Relaxed structures from a DFT study of these cases:
- an O vacancy with added 2 F near the interface of amorphous Al2O3 on amorphous InGaZn4O7
- an O vacancy near the interface of amorphous Al2O3 on amorphous InGaZn4O7

They can include metastable forms and reference structures, such as a clean host or a free molecule. Learned potentials proposed many of the starting structures, and made any amorphous part.

A periodic cell (Al52F2Ga11In11O154Zn44), relaxed in r2SCAN:
274
Lattice="11 0 0 0 11 0 0 0 25.5228" pbc="T T T"
Zn 3.481 4.546 0.029
O 8.55 7.688 0.201
Zn 0.683 1.425 0.27
Al 10.667 4.628 0.346
Zn 2.206 7.109 0.443
Zn 5.116 8.882 0.444
Ga 6.632 0.593 0.465
In 7.38 5.747 0.485
Zn 10.497 7.9 0.55
O 7.089 9.787 0.575
F 5.381 4.617 0.777
O 3.204 8.902 0.824
Zn 8.64 2.322 1.448
O 6.026 7.258 1.397
O 2.943 5.694 1.46
O 3.973 1.935 1.698
O 10.489 1.627 1.841
O 7.743 4.045 2.022
O 6.904 1.395 2.135
O 10.834 4.517 2.132
O 0.868 7.646 2.099
In 7.748 8.442 2.125
In 5.692 3.183 2.409
Zn 4.508 6.504 2.362
Zn 1.331 5.74 2.614
Zn 2.373 8.936 2.68
O 8.836 6.744 2.757
Zn 10.739 10.947 2.797
O 9.533 9.45 2.937
Ga 3.067 0.992 3.012
O 1.688 10.728 3.001
Zn 0.358 2.827 3.189
O 4.83 4.902 3.426
In 8.943 4.864 3.626
Zn 10.454 7.734 3.553
O 3.805 7.904 3.623
O 6.947 9.562 3.673
Zn 6.347 0.566 3.813
O 2.18 2.463 3.812
O 4.415 10.993 3.781
O 5.472 2.475 4.457
O 1.908 5.486 4.48
Zn 5.242 8.974 4.454
Ga 8.672 10.029 4.601
O 10.193 3.399 4.699
In 3.386 3.884 4.736
O 10.31 0.197 4.804
O 0.932 8.402 4.821
Zn 5.712 5.795 4.902
Zn 2.61 7.307 5.076
O 9.957 6.304 5.178
O 7.548 5.023 5.257
Zn 1.032 10.352 5.257
O 7.682 0.441 5.351
Zn 4.36 0.634 5.641
O 6.379 7.41 5.62
In 0.355 4.83 5.802
O 8.954 8.667 5.814
Zn 9.45 1.592 5.909
Ga 8.159 6.878 5.928
O 2.505 0.304 6.148
In 6.477 3.272 6.194
O 4.647 4.661 6.157
O 5.022 9.797 6.214
In 10.792 7.959 6.602
O 1.85 3.601 6.668
O 3.294 7.731 6.824
Zn 6.65 10.805 6.896
Zn 1.555 1.664 7.022
O 5.452 1.478 7.071
O 8.238 2.495 7.137
Zn 5.401 8.178 7.261
Zn 2.949 9.646 7.324
O 0.838 9.548 7.394
O 0.621 6.191 7.476
O 10.745 1.506 7.593
O 8.741 6.905 7.765
Zn 4.71 5.122 8.03
O 6.288 4.053 8.235
Zn 2.396 6.825 8.235
O 6.763 9.611 8.411
Zn 9.732 2.886 8.537
Ga 2.001 3.856 8.529
Zn 4.262 1.196 8.57
O 5.606 6.775 8.56
Zn 0.093 10.845 8.609
Zn 7.012 2.337 8.768
O 2.6 2.142 8.899
Zn 7.328 5.649 8.854
Zn 10.265 5.749 8.946
O 3.883 10.314 8.923
O 3.135 5.137 9.16
In 8.359 8.523 9.165
O 8.822 4.488 9.344
O 0.419 4.013 9.417
O 9.552 10.153 9.668
O 5.712 1.398 9.939
O 2.389 7.739 9.872
O 8.579 2.052 10.059
Zn 5.71 10.238 10.062
O 1.188 10.984 10.241
O 10.448 7.165 10.26
O 7.54 7.09 10.44
Zn 5.536 7.297 10.41
In 2.865 9.627 10.675
Ga 8.585 0.379 10.798
In 2.159 1.715 10.973
Ga 8.437 3.693 11.088
Ga 1.092 7.279 11.055
Zn 3.477 5.124 11.22
O 6.619 3.917 11.346
O 4.781 8.862 11.259
O 7.215 10.335 11.312
Ga 5.431 2.486 11.379
Zn 0.418 4.415 11.367
Zn 10.811 10.003 11.389
O 3.731 3.203 11.557
Zn 8.996 6.954 11.734
O 3.488 0.33 11.814
O 9.616 4.949 11.838
O 1.708 5.782 12.048
O 4.944 6.149 11.95
O 1.2 8.829 12.043
O 9.79 0.43 12.175
O 0.738 2.679 12.156
O 9.397 8.649 12.653
Zn 6.479 5.316 12.76
O 8.463 2.65 12.87
Zn 4.735 7.85 12.978
Zn 7.742 9.582 13.008
O 5.65 1.627 13.117
Ga 10.191 1.994 13.113
Al 4.131 0.544 13.411
O 8.002 6.226 13.616
Zn 0.012 8.589 13.677
Zn 9.668 5.283 13.784
O 3.006 7.54 13.865
Zn 4.305 3.284 13.995
Al 2 6.082 13.999
Ga 7.117 2.434 14.095
Zn 1.58 2.694 14.137
O 6.329 8.299 14.123
O 2.723 4.443 14.218
O 0.218 6.671 14.219
O 3.208 1.673 14.299
O 6.185 4.079 14.325
O 4.229 9.989 14.318
O 0.211 1.255 14.4
O 10.528 3.735 14.386
O 7.202 10.618 14.595
O 1.233 9.628 14.825
Al 2.855 8.933 14.916
Al 7.578 7.305 14.97
Al 5.78 9.744 15.249
Al 0.362 0.004 15.533
O 7.786 1.887 15.748
O 9.052 7.829 15.822
O 9.708 10.429 15.938
Al 8.119 0.18 15.958
Al 5.892 4.764 16.047
O 4.37 5.717 15.985
O 1.833 6.031 15.979
Al 0.181 6.711 16.043
O 4.574 3.256 16.136
Al 10.744 3.776 16.105
Al 2.971 4.445 16.116
O 1.487 3.267 16.247
O 6.902 6.348 16.282
O 5.314 0.146 16.541
O 10.087 5.424 16.589
O 3.188 8.442 16.57
O 6.354 8.891 16.707
Al 9.729 8.971 16.942
O 0.891 0.525 17.047
O 7.36 4.128 16.998
Al 4.801 1.77 17.058
O 0.327 8.197 17.053
O 9.839 2.85 17.227
Al 3.495 6.525 17.361
Al 1.595 1.994 17.505
Al 7.947 2.51 17.519
Al 8.486 5.395 17.502
O 7.732 0.011 17.71
Al 6.437 7.48 17.822
Al 1.914 8.68 17.799
O 3.26 1.512 17.914
O 3.072 4.75 17.898
Al 6.069 10.252 17.974
O 6.128 2.292 18.178
O 5.014 6.592 18.407
O 7.801 6.627 18.629
O 2.404 7.222 18.597
O 9.434 9.364 18.651
O 1.071 2.941 18.903
O 2.156 10.04 18.851
O 8.777 1.886 19.084
Al 10.172 3.065 19.087
O 9.122 4.552 19.065
O 6.013 8.834 19.099
Al 8.932 0.118 19.241
O 5.039 0.107 19.33
Al 3.279 0.341 19.255
Al 2.474 4.194 19.426
Al 5.65 3.071 19.661
O 3.865 3.081 20.045
O 6.368 4.667 20.027
O 1.117 5.301 20.032
Al 5.145 5.955 20.04
Al 9.936 8.348 19.999
Al 8.145 5.563 20.154
O 0.668 8.381 20.162
O 10.654 0.247 20.253
Al 2.012 6.977 20.306
Al 1.127 10.122 20.439
O 7.721 10.873 20.549
O 3.521 5.62 20.578
O 9.38 6.805 20.639
Al 5.037 8.657 20.574
O 2.428 0.399 20.823
Al 6.066 0.358 20.843
O 10.525 3.032 20.947
O 3.297 8.373 20.952
O 5.848 2.08 21.12
O 5.838 7.144 21.191
Al 0.58 4.371 21.391
O 9.332 9.123 21.478
Al 10.764 1.419 21.669
O 5.323 9.985 21.681
Al 4.175 2.644 21.809
O 2.212 3.776 22.027
O 8.026 5.258 22.01
O 1.816 6.688 22.116
Al 9.079 7.485 22.24
Al 8.411 10.483 22.189
O 0.884 10.111 22.402
O 9.287 1.054 22.54
O 4.798 4.171 22.529
Al 3.286 5.385 22.455
Al 2.353 0.342 22.628
Al 2.941 8.111 22.736
O 3.96 1.194 22.832
O 1.089 1.665 22.926
Al 6.511 4.463 22.863
O 10.76 4.929 22.869
O 6.867 0.29 23.07
O 4.17 6.871 23.13
Al 5.922 7.239 23.122
O 7.647 7.776 23.116
O 7.741 3.255 23.309
Al 9.074 4.508 23.3
O 10.478 7.598 23.301
O 3.258 9.851 23.449
Al 5.096 10.5 23.423
Al 7.99 1.571 23.635
Al 10.709 9.371 23.573
Al 0.845 6.425 23.665
Al 1.698 3.288 23.776
O 8.992 9.863 23.841
O 2.264 5.143 24.028
O 6.401 5.732 24.076
O 5.786 8.819 24.101
O 1.927 7.934 24.236
Al 7.712 8.864 24.597
O 3.124 2.882 24.741
O 0.424 3.234 25.078
O 9.069 4.76 25.07
Al 2.188 9.675 25.06
O 4.968 0.043 25.199
O 0.352 9.612 25.234
O 8.204 1.376 25.334
F 5.641 2.317 25.318
O 2.291 0.467 25.38
O 0.337 6.185 25.414
Al 3.882 1.485 25.467

A periodic cell (Al52F2Ga11In11O154Zn44), relaxed in r2SCAN:
274
Lattice="11 0 0 0 11 0 0 0 25.5228" pbc="T T T"
Zn 3.362 4.458 0.117
Zn 0.563 1.345 0.241
O 8.523 7.694 0.192
Al 10.658 4.587 0.355
Zn 10.481 7.896 0.431
Zn 5.078 8.712 0.412
Ga 6.664 0.524 0.469
Zn 2.182 7.067 0.462
In 7.473 5.775 0.601
O 7.023 9.74 0.583
F 5.291 4.552 0.836
O 3.186 8.888 0.804
Zn 8.604 2.328 1.431
O 5.998 7.22 1.441
O 2.894 5.663 1.512
O 3.983 1.919 1.667
O 10.42 1.587 1.854
O 6.852 1.399 2.093
O 7.709 4.018 2.055
O 0.831 7.65 2.084
In 7.723 8.444 2.133
O 10.797 4.493 2.151
Zn 4.47 6.472 2.394
In 5.67 3.196 2.471
Zn 1.268 5.742 2.632
O 8.748 6.664 2.654
Zn 2.35 8.936 2.656
Zn 10.72 10.921 2.823
Ga 3.054 0.993 3.014
O 9.505 9.415 2.961
O 1.672 10.729 2.995
Zn 0.319 2.803 3.184
O 4.777 4.888 3.482
Zn 10.424 7.705 3.523
O 3.772 7.907 3.62
In 8.91 4.843 3.651
O 6.923 9.568 3.677
O 4.398 0.004 3.784
Zn 6.337 0.571 3.812
O 2.166 2.475 3.78
O 5.522 2.446 4.463
O 1.856 5.5 4.496
Zn 5.216 8.967 4.454
Ga 8.647 10.02 4.618
O 10.169 3.384 4.714
O 10.289 0.182 4.812
In 3.306 3.902 4.782
O 0.892 8.399 4.821
Zn 5.67 5.777 4.951
O 9.912 6.315 5.117
Zn 2.572 7.326 5.075
O 7.522 5.02 5.285
Zn 1.011 10.341 5.276
O 7.668 0.435 5.362
Zn 4.341 0.621 5.65
O 6.345 7.407 5.62
In 0.303 4.834 5.809
O 8.914 8.662 5.835
Zn 9.431 1.578 5.926
Ga 8.121 6.874 5.943
O 2.485 0.302 6.145
In 6.462 3.253 6.217
O 4.617 4.619 6.186
O 5.002 9.79 6.213
In 10.758 7.965 6.603
O 1.816 3.599 6.659
O 3.268 7.727 6.823
Zn 6.63 10.799 6.905
Zn 1.539 1.652 7.039
O 5.428 1.466 7.074
O 8.222 2.482 7.155
Zn 5.38 8.179 7.275
Zn 2.928 9.641 7.333
O 0.816 9.55 7.388
O 0.577 6.191 7.463
O 10.726 1.497 7.597
O 8.723 6.896 7.766
Zn 4.693 5.104 8.058
Zn 2.369 6.816 8.228
O 6.272 4.042 8.252
O 6.74 9.593 8.411
Ga 1.983 3.849 8.528
Zn 4.25 1.192 8.583
Zn 9.722 2.879 8.55
O 5.588 6.765 8.562
Zn 0.076 10.839 8.618
Zn 7.006 2.334 8.793
O 2.578 2.132 8.883
Zn 7.311 5.64 8.871
O 3.865 10.309 8.925
Zn 10.241 5.744 8.958
O 3.104 5.139 9.158
In 8.341 8.518 9.18
O 0.399 4.01 9.41
O 8.804 4.479 9.352
O 9.537 10.148 9.667
O 5.702 1.387 9.946
O 2.355 7.742 9.856
O 8.572 2.045 10.069
Zn 5.694 10.23 10.07
O 1.173 10.977 10.243
O 10.426 7.164 10.261
O 7.525 7.079 10.444
Zn 5.52 7.285 10.415
In 2.849 9.617 10.681
Ga 8.576 0.373 10.807
In 2.148 1.704 10.973
Ga 8.425 3.684 11.104
Ga 1.074 7.274 11.055
Zn 3.46 5.113 11.239
O 6.604 3.91 11.347
O 4.765 8.851 11.257
O 7.211 10.315 11.305
Ga 5.415 2.48 11.387
Zn 0.407 4.406 11.369
Zn 10.795 9.995 11.4
O 3.71 3.189 11.513
Zn 8.979 6.951 11.749
O 3.48 0.32 11.814
O 9.607 4.942 11.84
O 1.693 5.778 12.041
O 4.933 6.141 11.954
O 1.194 8.823 12.041
O 9.781 0.429 12.178
O 0.726 2.67 12.152
O 9.398 8.656 12.646
Zn 6.47 5.309 12.768
O 8.451 2.64 12.872
Zn 4.73 7.846 12.986
Zn 7.735 9.578 13.012
O 5.639 1.619 13.119
Ga 10.183 1.991 13.125
Al 4.122 0.532 13.413
O 8.001 6.232 13.605
Zn 0.009 8.591 13.683
Zn 9.663 5.277 13.79
O 2.998 7.533 13.863
Zn 4.31 3.267 14.043
Al 1.989 6.074 14.004
Ga 7.11 2.422 14.104
Zn 1.576 2.684 14.132
O 6.338 8.316 14.103
O 2.722 4.432 14.203
O 0.201 6.673 14.206
O 3.2 1.664 14.293
O 6.183 4.072 14.323
O 4.225 9.98 14.326
O 0.21 1.24 14.4
O 10.517 3.718 14.381
O 7.206 10.629 14.594
O 1.235 9.619 14.83
Al 2.855 8.916 14.93
Al 7.573 7.309 14.966
Al 5.784 9.754 15.249
Al 0.362 10.994 15.543
O 7.789 1.883 15.754
O 9.052 7.816 15.835
O 9.709 10.415 15.944
Al 8.123 0.176 15.966
Al 5.889 4.772 16.046
O 4.345 5.705 15.983
O 1.803 6.009 15.953
Al 0.165 6.713 16.034
O 4.587 3.251 16.143
Al 10.749 3.763 16.101
Al 2.951 4.449 16.112
O 1.488 3.251 16.236
O 6.835 6.362 16.233
O 5.326 0.152 16.543
O 10.093 5.408 16.573
O 3.186 8.413 16.579
O 6.359 8.889 16.697
O 7.382 4.14 16.976
Al 9.73 8.963 16.963
O 0.897 0.522 17.052
Al 4.83 1.779 17.083
O 0.33 8.188 17.061
O 9.842 2.845 17.23
Al 3.516 6.503 17.389
Al 1.612 1.988 17.504
Al 7.948 2.519 17.521
Al 8.53 5.362 17.523
O 7.731 0.007 17.715
Al 6.427 7.451 17.797
Al 1.92 8.654 17.818
O 3.277 1.515 17.91
O 3.052 4.743 17.89
Al 6.074 10.235 17.972
O 6.153 2.315 18.199
O 5.028 6.545 18.422
O 7.781 6.588 18.572
O 2.42 7.199 18.614
O 9.469 9.417 18.664
O 2.209 10.034 18.838
O 1.087 2.936 18.898
O 8.775 1.89 19.092
Al 10.19 3.055 19.089
O 9.17 4.559 19.075
O 5.995 8.809 19.085
Al 8.932 0.128 19.237
Al 3.319 0.342 19.24
O 5.074 0.109 19.317
Al 2.496 4.187 19.43
Al 5.713 3.08 19.712
O 3.903 3.092 20.031
O 6.451 4.667 20.052
O 1.138 5.278 20.064
Al 8.2 5.605 20.145
Al 5.196 5.917 20.067
Al 10.004 8.486 20.054
O 10.675 0.231 20.247
O 0.731 8.403 20.154
Al 2.037 6.956 20.326
Al 1.183 10.135 20.419
O 9.359 6.967 20.456
O 3.557 5.59 20.596
Al 5.056 8.629 20.583
O 7.743 10.806 20.558
Al 6.087 0.338 20.847
O 2.451 0.423 20.798
O 10.538 2.996 20.933
O 3.322 8.336 20.979
O 5.828 2.045 21.142
O 5.865 7.131 21.195
Al 0.602 4.313 21.4
O 9.482 9.147 21.636
Al 10.753 1.393 21.667
O 5.311 9.978 21.674
Al 4.121 2.619 21.791
O 2.232 3.707 22.023
O 8.403 5.532 22.017
O 1.845 6.642 22.132
Al 9.037 7.279 22.186
Al 8.392 10.455 22.228
O 0.929 10.079 22.363
O 9.277 1.036 22.536
Al 3.298 5.335 22.473
Al 2.339 0.31 22.603
O 4.719 4.103 22.623
O 3.926 1.161 22.816
Al 2.984 8.059 22.756
O 1.065 1.625 22.942
O 6.852 0.303 23.035
O 10.855 4.773 22.952
Al 5.968 7.137 23.104
O 7.635 7.812 23.075
O 7.768 3.309 23.168
O 4.208 6.807 23.153
Al 9.059 4.549 23.292
O 10.454 7.475 23.269
Al 10.611 9.295 23.384
Al 5.079 10.538 23.403
O 3.257 9.829 23.478
Al 7.963 1.614 23.573
Al 6.169 4.038 23.604
Al 0.853 6.358 23.667
Al 1.644 3.266 23.774
O 8.945 9.878 23.894
O 2.271 5.089 24.05
O 5.76 8.81 24.107
O 6.458 5.67 24.176
O 1.953 7.859 24.243
Al 7.678 8.845 24.571
F 5.835 2.774 24.724
O 3.066 2.814 24.766
Al 2.123 9.593 25.01
O 5.021 0.277 25.134
O 0.426 3.179 25.14
O 9.061 4.712 25.094
O 0.297 9.535 25.091
O 8.133 1.424 25.293
O 2.191 0.371 25.439
O 0.334 6.143 25.427
Al 3.674 1.382 25.509

A periodic cell (Al52F2Ga11In11O154Zn44), relaxed in HSE06:
274
Lattice="11 0 0 0 11 0 0 0 25.5228" pbc="T T T"
Zn 3.378 4.462 0.098
Zn 0.574 1.358 0.218
O 8.525 7.689 0.187
Al 10.676 4.597 0.327
Ga 6.678 0.52 0.447
Zn 2.181 7.082 0.445
Zn 10.489 7.9 0.403
Zn 5.092 8.705 0.393
In 7.481 5.776 0.569
O 7.029 9.734 0.566
F 5.306 4.528 0.816
O 3.195 8.892 0.774
Zn 8.612 2.327 1.409
O 6.015 7.211 1.428
O 2.909 5.68 1.484
O 3.993 1.914 1.646
O 10.437 1.595 1.839
O 7.731 4.045 2.032
O 6.865 1.402 2.06
O 10.824 4.508 2.114
O 0.842 7.658 2.074
In 7.732 8.445 2.116
Zn 4.474 6.476 2.389
In 5.701 3.201 2.456
Zn 1.284 5.753 2.607
Zn 2.363 8.956 2.625
O 8.762 6.69 2.68
Zn 10.734 10.934 2.825
O 9.502 9.434 2.941
Ga 3.065 1.015 3.003
O 1.692 10.75 2.966
Zn 0.324 2.83 3.162
O 4.771 4.88 3.466
Zn 10.424 7.726 3.511
In 8.91 4.859 3.642
O 3.778 7.923 3.611
O 6.928 9.576 3.647
O 4.405 0.064 3.808
Zn 6.353 0.602 3.816
O 2.187 2.501 3.769
O 5.681 2.476 4.421
O 1.853 5.518 4.49
Zn 5.253 8.948 4.452
Ga 8.643 10.006 4.598
O 10.18 3.427 4.679
O 10.282 0.177 4.806
In 3.287 3.943 4.759
O 0.877 8.401 4.828
Zn 5.69 5.733 4.946
O 9.917 6.312 5.13
Zn 2.569 7.359 5.066
O 7.541 5.025 5.284
Zn 0.972 10.327 5.311
O 7.68 0.401 5.379
O 6.333 7.385 5.608
Zn 4.289 0.549 5.682
In 0.305 4.843 5.794
O 8.91 8.643 5.803
Ga 8.114 6.869 5.929
Zn 9.406 1.522 5.964
O 2.438 0.272 6.188
In 6.471 3.23 6.217
O 4.61 4.584 6.167
O 5.017 9.762 6.204
In 10.734 7.936 6.588
O 1.788 3.608 6.669
O 3.238 7.729 6.836
Zn 6.605 10.796 6.906
O 5.388 1.461 7.046
Zn 1.527 1.666 7.057
O 8.208 2.463 7.172
Zn 5.346 8.155 7.263
O 0.76 9.511 7.407
Zn 2.856 9.62 7.391
O 0.554 6.18 7.462
O 10.713 1.475 7.612
O 8.709 6.916 7.759
Zn 4.691 5.102 8.039
O 6.275 4.048 8.226
Zn 2.335 6.81 8.241
O 6.729 9.617 8.434
Ga 1.968 3.852 8.536
Zn 4.242 1.192 8.585
Zn 9.715 2.864 8.571
O 5.586 6.759 8.563
Zn 0.054 10.818 8.639
Zn 7.002 2.362 8.821
O 2.563 2.137 8.892
Zn 7.316 5.644 8.859
O 3.84 10.313 8.935
Zn 10.239 5.739 8.982
O 3.102 5.134 9.142
In 8.311 8.524 9.154
O 0.393 4.008 9.427
O 8.794 4.475 9.366
O 9.51 10.128 9.683
O 5.689 1.401 9.947
O 2.353 7.749 9.865
O 8.566 2.045 10.091
Zn 5.693 10.243 10.094
O 10.454 7.133 10.297
O 1.174 10.966 10.251
O 7.535 7.1 10.436
Zn 5.527 7.281 10.42
In 2.848 9.616 10.693
Ga 8.576 0.37 10.822
In 2.144 1.691 10.977
Ga 8.424 3.681 11.121
Ga 1.097 7.267 11.08
Zn 3.47 5.1 11.254
O 4.76 8.85 11.255
O 7.194 10.361 11.347
Ga 5.405 2.47 11.404
O 6.606 3.89 11.372
Zn 0.404 4.401 11.393
Zn 10.787 9.97 11.401
O 3.703 3.176 11.498
Zn 8.985 6.96 11.746
O 3.473 0.317 11.826
O 9.601 4.931 11.858
O 4.943 6.141 11.96
O 1.707 5.769 12.059
O 1.202 8.82 12.053
O 9.798 0.428 12.169
O 0.732 2.656 12.156
O 9.409 8.66 12.658
Zn 6.47 5.298 12.789
O 8.462 2.629 12.897
Zn 4.731 7.851 12.99
Zn 7.744 9.583 13.026
O 5.63 1.624 13.138
Ga 10.192 1.975 13.127
Al 4.114 0.533 13.424
O 8 6.238 13.618
Zn 0.023 8.586 13.699
Zn 9.667 5.282 13.807
O 3.004 7.537 13.881
Al 2.004 6.074 14.029
Ga 7.117 2.414 14.12
Zn 1.571 2.689 14.147
Zn 4.315 3.25 14.09
O 6.342 8.325 14.109
O 2.733 4.432 14.223
O 0.218 6.674 14.228
O 3.192 1.661 14.297
O 6.189 4.06 14.343
O 4.227 9.986 14.342
O 0.199 1.244 14.421
O 10.542 3.731 14.394
O 7.213 10.633 14.612
O 1.241 9.63 14.849
Al 2.856 8.921 14.947
Al 7.569 7.314 14.977
Al 5.791 9.758 15.257
Al 0.366 0.002 15.562
O 7.794 1.878 15.773
O 9.04 7.824 15.847
Al 8.123 0.172 15.987
O 4.35 5.694 15.993
O 1.819 6.009 15.971
O 9.713 10.419 15.96
Al 10.766 3.773 16.11
Al 2.961 4.447 16.128
Al 5.895 4.771 16.059
Al 0.186 6.71 16.051
O 4.597 3.244 16.166
O 6.822 6.365 16.233
O 1.499 3.256 16.252
O 5.338 0.154 16.557
O 10.104 5.416 16.583
O 3.184 8.41 16.589
O 6.356 8.887 16.701
O 7.393 4.147 16.979
Al 9.732 8.961 16.968
O 0.901 0.539 17.064
Al 4.846 1.775 17.108
O 0.331 8.186 17.066
O 9.849 2.871 17.238
Al 3.516 6.501 17.39
Al 1.625 1.995 17.518
Al 7.962 2.53 17.525
Al 8.549 5.354 17.535
O 7.737 10.991 17.729
Al 6.43 7.446 17.793
Al 1.92 8.649 17.826
O 3.287 1.51 17.921
O 3.062 4.744 17.899
Al 6.083 10.229 17.978
O 6.17 2.322 18.21
O 5.028 6.551 18.423
O 7.784 6.58 18.566
O 2.418 7.193 18.613
O 9.484 9.419 18.666
O 2.214 10.031 18.837
O 1.096 2.943 18.906
O 8.794 1.883 19.078
Al 10.2 3.056 19.091
O 9.176 4.559 19.088
O 6.006 8.805 19.084
Al 8.94 0.124 19.236
Al 3.328 0.331 19.241
O 5.083 0.105 19.319
Al 2.51 4.192 19.439
Al 5.723 3.086 19.718
O 3.917 3.097 20.03
O 6.455 4.673 20.053
O 1.15 5.277 20.066
Al 8.202 5.615 20.142
Al 5.201 5.921 20.063
Al 10.015 8.495 20.056
O 10.681 0.227 20.245
O 0.741 8.406 20.153
Al 2.05 6.952 20.323
O 9.348 6.987 20.448
Al 1.189 10.138 20.417
O 3.566 5.59 20.59
Al 5.069 8.628 20.577
O 7.755 10.808 20.558
Al 6.099 0.339 20.849
O 2.457 0.42 20.791
O 10.547 2.99 20.932
O 3.338 8.331 20.968
O 5.836 2.046 21.14
O 5.874 7.131 21.189
Al 0.616 4.302 21.392
O 9.497 9.152 21.638
Al 10.764 1.387 21.662
O 5.322 9.977 21.666
Al 4.129 2.622 21.786
O 2.247 3.705 22.011
O 8.421 5.537 22.006
O 1.862 6.642 22.121
Al 9.045 7.283 22.179
Al 8.405 10.46 22.225
O 0.934 10.091 22.356
O 9.288 1.035 22.534
Al 3.308 5.337 22.46
Al 2.346 0.315 22.594
O 4.729 4.108 22.605
Al 3.001 8.057 22.74
O 3.932 1.161 22.803
O 1.076 1.632 22.927
O 10.87 4.776 22.937
O 6.862 0.304 23.014
O 7.792 3.317 23.146
O 4.222 6.805 23.142
Al 5.979 7.138 23.089
O 7.645 7.808 23.069
Al 9.08 4.554 23.276
O 10.467 7.475 23.251
Al 10.619 9.293 23.366
Al 5.085 10.536 23.389
O 3.269 9.828 23.456
Al 7.965 1.621 23.554
Al 6.189 4.043 23.568
Al 0.868 6.36 23.646
Al 1.659 3.27 23.758
O 8.951 9.873 23.886
O 2.284 5.089 24.033
O 5.771 8.808 24.09
O 6.47 5.668 24.158
O 1.966 7.862 24.217
Al 7.684 8.841 24.56
F 5.855 2.77 24.667
O 3.071 2.813 24.758
Al 2.131 9.595 24.979
O 5.034 0.279 25.114
O 0.436 3.188 25.114
O 9.077 4.724 25.073
O 0.308 9.528 25.067
O 8.137 1.425 25.269
O 2.197 0.371 25.403
O 0.348 6.153 25.403
Al 3.682 1.377 25.488
